Relaxed structures: P4/mmm MnGa(110) on Pm-3m LaAlO3(100)

2 cells of MnGa(110) on 4 of LaAlO3(100), with [1-10] along [010]; the film is strained by +3.7% and −3.5% in the plane and −0.1% along its normal. The learned potential PET-MAD placed the film on the substrate, for up to three pairs of terminations. DFT then relaxed up to 6 Å on each side of the interface, with the rest of the substrate held and the rest of the film rigid, and the same atoms of each slab alone.

The interface (20 Al, 24 Ga, 20 La, 24 Mn and 60 O atoms), relaxed in r2SCAN+rVV10:
148
Lattice="7.5497 0 0 0 7.5497 0 0 0 44.8" pbc="T T F"
O 5.663 3.775 7.235
O 1.887 1.883 8.541
La 3.934 3.773 8.529
La 7.397 3.777 8.527
O 1.878 5.673 8.541
O 5.656 1.515 8.689
O 5.662 6.032 8.691
La 3.807 -0.001 8.809
La 7.521 7.549 8.809
O 5.663 3.773 10.32
O 1.889 0 10.507
O 0 1.873 10.522
Al 1.887 1.929 10.472
O 3.774 1.874 10.525
Al 1.886 5.62 10.472
O 0 5.674 10.527
O 3.774 5.673 10.522
Al 5.662 1.863 10.551
O 1.887 3.775 10.606
Al 5.662 5.685 10.551
O 5.662 7.548 10.813
La 0.033 0.003 12.444
La 3.739 0.002 12.443
O 1.886 1.855 12.42
O 5.664 2.01 12.422
La 0.015 3.777 12.414
La 3.756 3.777 12.412
O 5.661 5.537 12.422
O 1.888 5.694 12.421
O 1.887 0 14.309
O 5.662 0 14.309
O 0 1.887 14.309
Al 1.887 1.887 14.309
O 3.775 1.887 14.309
Al 5.662 1.887 14.309
O 1.887 3.775 14.309
O 5.662 3.775 14.309
O 0 5.662 14.309
Al 1.887 5.662 14.309
O 3.775 5.662 14.309
Al 5.662 5.662 14.309
La 0 0 16.197
La 3.775 0 16.197
O 1.887 1.887 16.197
O 5.662 1.887 16.197
La 0 3.775 16.197
La 3.775 3.775 16.197
O 1.887 5.662 16.197
O 5.662 5.662 16.197
O 1.887 0 18.084
O 5.662 0 18.084
O 0 1.887 18.084
Al 1.887 1.887 18.084
O 3.775 1.887 18.084
Al 5.662 1.887 18.084
O 1.887 3.775 18.084
O 5.662 3.775 18.084
O 0 5.662 18.084
Al 1.887 5.662 18.084
O 3.775 5.662 18.084
Al 5.662 5.662 18.084
La 0 0 19.971
La 3.775 0 19.971
O 1.887 1.887 19.971
O 5.662 1.887 19.971
La 0 3.775 19.971
La 3.775 3.775 19.971
O 1.887 5.662 19.971
O 5.662 5.662 19.971
O 5.661 3.774 21.734
O 1.886 0 21.788
Al 1.887 1.879 21.841
Al 1.888 5.67 21.841
O 3.781 1.88 21.873
Al 5.662 1.92 21.875
O 7.543 1.883 21.872
O 1.889 3.775 21.881
Al 5.662 5.628 21.875
O 3.781 5.67 21.872
O 7.544 5.666 21.872
O 5.664 7.549 22
O 1.888 1.818 23.722
O 1.888 5.731 23.722
La 0.059 0 23.752
La 3.717 0 23.751
O 5.663 2.198 23.824
La 0.039 3.775 23.759
La 3.736 3.775 23.759
O 5.663 5.352 23.825
O 5.662 0 25.157
O 1.888 3.774 25.421
Al 5.663 1.724 25.627
Al 1.888 1.898 25.576
Al 1.888 5.651 25.576
Al 5.663 5.826 25.627
O 1.888 7.549 25.582
O 3.792 1.908 25.656
O 7.533 1.907 25.656
O 3.793 5.638 25.656
O 7.532 5.639 25.656
Mn 3.793 1.885 27.752
Mn 7.533 1.885 27.752
Ga 5.663 3.769 27.751
Mn 3.793 5.654 27.752
Mn 7.533 5.654 27.752
Ga 1.888 3.769 27.937
Ga 1.888 7.543 27.879
Ga 5.663 7.543 28.003
Ga 1.888 1.889 29.821
Ga 5.663 1.904 29.8
Mn 3.802 3.769 29.776
Mn 7.524 3.769 29.776
Ga 1.888 5.648 29.821
Ga 5.663 5.635 29.801
Mn 0.027 7.544 29.8
Mn 3.749 7.544 29.8
Ga 1.888 3.769 31.75
Mn 3.782 1.886 31.774
Mn 7.544 1.886 31.774
Ga 5.663 3.769 31.764
Mn 3.782 5.651 31.774
Mn 7.544 5.651 31.774
Ga 1.888 7.544 31.754
Ga 5.663 7.543 31.76
Ga 1.888 1.881 33.719
Ga 5.663 1.881 33.719
Mn 0.001 3.769 33.719
Mn 3.776 3.769 33.719
Ga 1.888 5.656 33.719
Ga 5.663 5.656 33.719
Mn 0.001 7.543 33.719
Mn 3.776 7.543 33.719
Mn 0.001 1.881 35.673
Mn 3.776 1.881 35.673
Ga 1.888 3.769 35.673
Ga 5.663 3.769 35.673
Mn 0.001 5.656 35.673
Mn 3.776 5.656 35.673
Ga 1.888 7.543 35.673
Ga 5.663 7.543 35.673
Ga 1.888 1.881 37.627
Ga 5.663 1.881 37.627
Mn 0.001 3.769 37.627
Mn 3.776 3.769 37.627
Ga 1.888 5.656 37.627
Ga 5.663 5.656 37.627
Mn 0.001 7.543 37.627
Mn 3.776 7.543 37.627

The strained slab of P4/mmm MnGa(110) alone (24 Ga and 24 Mn atoms), relaxed in r2SCAN+rVV10:
48
Lattice="7.5497 0 0 0 7.5497 0 0 0 23.04" pbc="T T F"
Mn 0.002 1.879 6.563
Mn 3.776 1.879 6.563
Ga 1.889 3.767 6.618
Ga 5.664 3.767 6.618
Mn 0.002 5.654 6.563
Mn 3.776 5.654 6.563
Ga 1.889 7.542 6.618
Ga 5.664 7.542 6.618
Ga 1.889 1.879 8.575
Ga 5.664 1.879 8.575
Mn 0.002 3.767 8.598
Mn 3.776 3.767 8.598
Ga 1.889 5.654 8.575
Ga 5.664 5.654 8.575
Mn 0.002 7.542 8.598
Mn 3.776 7.542 8.598
Ga 1.889 3.767 10.544
Ga 5.664 3.767 10.544
Ga 1.889 7.542 10.544
Ga 5.664 7.542 10.544
Mn 0.002 1.879 10.572
Mn 3.776 1.879 10.572
Mn 0.002 5.654 10.572
Mn 3.776 5.654 10.572
Ga 1.889 1.879 12.497
Ga 5.664 1.879 12.497
Mn 0.002 3.767 12.497
Mn 3.776 3.767 12.497
Ga 1.889 5.654 12.497
Ga 5.664 5.654 12.497
Mn 0.002 7.542 12.497
Mn 3.776 7.542 12.497
Mn 0.002 1.879 14.451
Mn 3.776 1.879 14.451
Ga 1.889 3.767 14.451
Ga 5.664 3.767 14.451
Mn 0.002 5.654 14.451
Mn 3.776 5.654 14.451
Ga 1.889 7.542 14.451
Ga 5.664 7.542 14.451
Ga 1.889 1.879 16.405
Ga 5.664 1.879 16.405
Mn 0.002 3.767 16.405
Mn 3.776 3.767 16.405
Ga 1.889 5.654 16.405
Ga 5.664 5.654 16.405
Mn 0.002 7.542 16.405
Mn 3.776 7.542 16.405

The interface (20 Al, 24 Ga, 20 La, 24 Mn and 60 O atoms), relaxed in r2SCAN+rVV10:
148
Lattice="7.5497 0 0 0 7.5497 0 0 0 43.2" pbc="T T F"
O 0.111 2.016 6.822
O 3.663 2.019 6.82
O 0.109 5.532 6.822
O 3.662 5.53 6.821
O 5.662 7.549 6.833
Al 5.663 1.917 6.875
O 5.663 3.774 6.922
Al 5.663 5.633 6.876
Al 1.887 1.713 6.981
Al 1.886 5.838 6.982
O 1.888 0 7.111
La 3.849 0.001 8.702
La 7.475 0.002 8.702
O 5.661 1.831 8.718
O 1.887 2.134 8.725
La 3.841 3.777 8.696
La 7.483 3.776 8.697
O 1.887 5.41 8.724
O 5.661 5.715 8.718
O 1.886 7.548 10.491
Al 1.888 1.913 10.608
O 3.782 1.868 10.606
Al 5.662 1.879 10.627
O 7.543 1.874 10.606
O 5.661 3.774 10.576
Al 1.888 5.634 10.608
O 3.781 5.678 10.605
Al 5.662 5.668 10.626
O 7.543 5.672 10.606
O 5.666 7.549 10.636
O 1.892 3.774 10.742
La 0 0 12.489
La 3.775 0 12.489
O 1.887 1.887 12.489
O 5.662 1.887 12.489
La 0 3.775 12.489
La 3.775 3.775 12.489
O 1.887 5.662 12.489
O 5.662 5.662 12.489
O 1.887 0 14.376
O 5.662 0 14.376
O 0 1.887 14.376
Al 1.887 1.887 14.376
O 3.775 1.887 14.376
Al 5.662 1.887 14.376
O 1.887 3.775 14.376
O 5.662 3.775 14.376
O 0 5.662 14.376
Al 1.887 5.662 14.376
O 3.775 5.662 14.376
Al 5.662 5.662 14.376
La 0 0 16.264
La 3.775 0 16.264
O 1.887 1.887 16.264
O 5.662 1.887 16.264
La 0 3.775 16.264
La 3.775 3.775 16.264
O 1.887 5.662 16.264
O 5.662 5.662 16.264
O 1.887 0 18.151
O 5.662 0 18.151
O 0 1.887 18.151
Al 1.887 1.887 18.151
O 3.775 1.887 18.151
Al 5.662 1.887 18.151
O 1.887 3.775 18.151
O 5.662 3.775 18.151
O 0 5.662 18.151
Al 1.887 5.662 18.151
O 3.775 5.662 18.151
Al 5.662 5.662 18.151
La 3.79 0 20.03
La 7.535 0 20.03
O 1.887 1.974 20.041
La 3.777 3.775 20.047
La 7.547 3.775 20.047
O 1.887 5.576 20.041
O 5.662 1.864 20.05
O 5.662 5.686 20.05
O 1.888 0 21.716
Al 1.887 1.874 21.924
O 3.783 1.896 21.942
O 7.541 1.895 21.943
O 5.662 3.775 21.92
Al 1.887 5.676 21.924
O 3.783 5.654 21.944
O 7.542 5.654 21.943
O 5.662 0 21.982
Al 5.662 1.907 21.974
Al 5.662 5.643 21.974
O 1.887 3.775 22.054
La 0.053 0 23.723
La 3.721 0 23.723
O 1.888 1.635 23.794
La 0.06 3.775 23.848
La 3.716 3.774 23.847
O 1.887 5.914 23.795
O 5.661 1.927 23.947
O 5.662 5.623 23.947
O 1.887 3.775 25.399
Mn 5.662 1.712 26.152
Mn 5.662 5.84 26.155
Mn 1.887 2.047 26.506
Mn 1.887 5.505 26.502
Ga 0.029 0.003 26.821
Ga 3.744 0.002 26.821
Ga 4.166 3.776 26.947
Ga 7.157 3.776 26.947
Ga 1.887 0.003 28.666
Ga 5.661 0.003 28.668
Mn 3.798 1.894 28.712
Mn 7.525 1.894 28.712
Ga 1.887 3.777 28.716
Mn 3.798 5.661 28.71
Mn 7.525 5.661 28.71
Ga 5.661 3.778 29.008
Ga 0.01 0.003 30.712
Ga 3.763 0.003 30.712
Mn 1.886 1.887 30.717
Mn 1.886 5.67 30.717
Mn 5.661 1.833 30.77
Ga 0.022 3.778 30.756
Ga 3.751 3.778 30.756
Mn 5.661 5.723 30.77
Ga 1.886 0.004 32.695
Ga 5.661 0.004 32.695
Mn 3.774 1.891 32.695
Mn 7.549 1.891 32.695
Ga 1.886 3.778 32.695
Ga 5.661 3.778 32.695
Mn 3.774 5.666 32.695
Mn 7.549 5.666 32.695
Ga 3.774 0.004 34.649
Ga 7.549 0.004 34.649
Mn 1.886 1.891 34.649
Mn 5.661 1.891 34.649
Ga 3.774 3.778 34.649
Ga 7.549 3.778 34.649
Mn 1.886 5.666 34.649
Mn 5.661 5.666 34.649
Ga 1.886 0.004 36.603
Ga 5.661 0.004 36.603
Mn 3.774 1.891 36.603
Mn 7.549 1.891 36.603
Ga 1.886 3.778 36.603
Ga 5.661 3.778 36.603
Mn 3.774 5.666 36.603
Mn 7.549 5.666 36.603

The slab of Pm-3m LaAlO3(100) alone (20 Al, 20 La and 60 O atoms), relaxed in r2SCAN+rVV10:
100
Lattice="7.5497 0 0 0 7.5497 0 0 0 32" pbc="T T F"
O 5.934 1.886 6.537
O 5.935 5.662 6.537
La 7.214 0.001 6.748
La 7.213 3.775 6.748
O 1.81 0 8.228
O 1.813 3.774 8.23
O 0.097 1.887 8.383
Al 5.506 1.888 8.38
O 0.097 5.66 8.382
Al 5.505 5.664 8.38
O 5.719 0 8.521
O 5.716 3.775 8.521
Al 1.943 1.887 8.566
O 3.734 1.888 8.622
Al 1.943 5.662 8.566
O 3.733 5.665 8.62
La 3.81 0.002 10.312
La 7.515 0.005 10.346
O 5.708 1.887 10.333
La 3.811 3.779 10.31
La 7.513 3.778 10.346
O 5.706 5.66 10.334
O 1.842 1.884 10.367
O 1.843 5.661 10.367
O 1.887 0 12.232
O 5.662 0 12.232
O 0 1.887 12.232
Al 1.887 1.887 12.232
O 3.775 1.887 12.232
Al 5.662 1.887 12.232
O 1.887 3.775 12.232
O 5.662 3.775 12.232
O 0 5.662 12.232
Al 1.887 5.662 12.232
O 3.775 5.662 12.232
Al 5.662 5.662 12.232
La 0 0 14.119
La 3.775 0 14.119
O 1.887 1.887 14.119
O 5.662 1.887 14.119
La 0 3.775 14.119
La 3.775 3.775 14.119
O 1.887 5.662 14.119
O 5.662 5.662 14.119
O 1.887 0 16.007
O 5.662 0 16.007
O 0 1.887 16.007
Al 1.887 1.887 16.007
O 3.775 1.887 16.007
Al 5.662 1.887 16.007
O 1.887 3.775 16.007
O 5.662 3.775 16.007
O 0 5.662 16.007
Al 1.887 5.662 16.007
O 3.775 5.662 16.007
Al 5.662 5.662 16.007
La 0 0 17.894
La 3.775 0 17.894
O 1.887 1.887 17.894
O 5.662 1.887 17.894
La 0 3.775 17.894
La 3.775 3.775 17.894
O 1.887 5.662 17.894
O 5.662 5.662 17.894
O 1.885 0 19.8
O 5.664 0 19.779
O 0.005 1.887 19.793
Al 1.885 1.887 19.788
O 3.769 1.887 19.763
Al 5.665 1.887 19.774
O 1.885 3.775 19.8
O 5.664 3.775 19.778
O 0.005 5.662 19.793
Al 1.885 5.662 19.788
O 3.769 5.662 19.763
Al 5.665 5.662 19.774
O 5.619 1.887 21.649
O 5.619 5.662 21.649
La 0.034 0 21.71
La 3.74 0.001 21.655
O 1.933 1.887 21.699
La 0.034 3.775 21.71
La 3.74 3.775 21.655
O 1.933 5.662 21.699
Al 5.711 1.887 23.448
O 7.503 1.887 23.422
Al 5.712 5.662 23.448
O 7.503 5.662 23.422
O 1.942 0 23.512
O 1.942 3.775 23.512
O 3.867 1.887 23.629
O 3.867 5.662 23.629
Al 1.735 1.888 23.654
Al 1.735 5.662 23.654
O 5.569 0 23.776
O 5.569 3.775 23.776
La 3.476 0 25.253
La 3.476 3.775 25.253
O 2.187 1.887 25.498
O 2.187 5.662 25.498
